Relaxed surfaces of KI (Fm-3m)

Miller indices refer to the conventional cell with roughly a = 7.0 Å. A slab's termination, or an adsorbate's site, needn't be the most stable one. Unless it was free, the lattice is the bulk crystal's, which may come from another functional.

A (100) slab (4 I and 4 K atoms), relaxed in r2SCAN+rVV10:
8
Lattice="4.9535 0 0 0 4.9535 0 0 0 26.068" pbc="T T F"
I 2.477 2.477 7.743
K 0 0 7.828
I 0 0 11.305
K 2.477 2.477 11.252
K 0 0 14.816
I 2.477 2.477 14.763
K 2.477 2.477 18.24
I 0 0 18.325

A (110) slab (12 I and 12 K atoms), relaxed in r2SCAN+rVV10:
24
Lattice="7.0053 0 0 0 9.907 0 0 0 30.4206" pbc="T T F"
I 3.503 0 7.758
K 0 0 7.893
K 3.503 2.365 10.273
I 0 2.464 10.253
I 0 7.443 10.253
K 3.503 7.542 10.273
I 3.503 4.954 12.643
K 0 4.954 12.676
K 0 0 12.753
I 3.503 0 12.803
I 0 2.515 15.21
K 3.503 2.534 15.21
I 0 7.392 15.21
K 3.503 7.373 15.21
I 3.503 0 17.618
K 0 0 17.668
K 0 4.954 17.744
I 3.503 4.954 17.777
K 3.503 2.365 20.148
K 3.503 7.542 20.148
I 0 2.464 20.167
I 0 7.443 20.167
K 0 0 22.527
I 3.503 0 22.662

A (210) slab (10 I and 10 K atoms), relaxed in r2SCAN+rVV10:
20
Lattice="7.0053 0 0 -3.5027 7.8322 0 0 0 29.658" pbc="T T F"
I 3.503 0.07 7.716
K 0 0.138 7.838
K 3.503 3.048 9.43
I 0 3.15 9.388
K 0 6.295 10.825
I 3.503 6.256 10.842
I 3.503 1.537 12.533
K 0 1.556 12.505
I 0 4.723 14.011
K 3.503 4.719 14.006
I 3.503 7.809 15.647
K 0 7.812 15.652
I 3.503 3.162 17.124
K 0 3.143 17.153
K 3.503 6.236 18.833
I 0 6.275 18.816
K 3.503 1.651 20.228
I 0 1.55 20.27
K 0 4.561 21.82
I 3.503 4.63 21.942

A (311) slab (14 I and 14 K atoms), relaxed in r2SCAN+rVV10:
28
Lattice="8.5797 0 0 2.8599 9.4853 0 0 0 30.3453" pbc="T T F"
I 8.796 5.201 7.791
K 1.543 2.334 8.892
K 3.007 6.675 8.879
I 5.604 8.718 9.868
I 4.408 3.792 9.961
K 7.198 5.651 10.78
K 5.616 0.822 11.07
I 8.541 2.559 11.979
I 10.034 7.354 11.969
K 2.872 4.304 13.022
K 4.279 9.06 13.1
I 5.753 6.035 14.059
I 4.264 1.294 14.188
K 7.15 3.018 15.173
K 8.58 7.761 15.173
I 1.456 4.742 16.157
I 8.547 0.001 16.287
K 4.301 6.462 17.245
K 2.848 1.732 17.324
I 5.759 3.477 18.367
I 7.126 8.168 18.377
K 8.683 5.215 19.275
K 7.102 0.385 19.565
I 1.312 2.244 20.384
I 2.976 6.803 20.477
K 4.177 3.703 21.454
K 5.573 8.846 21.466
I 5.504 0.836 22.554
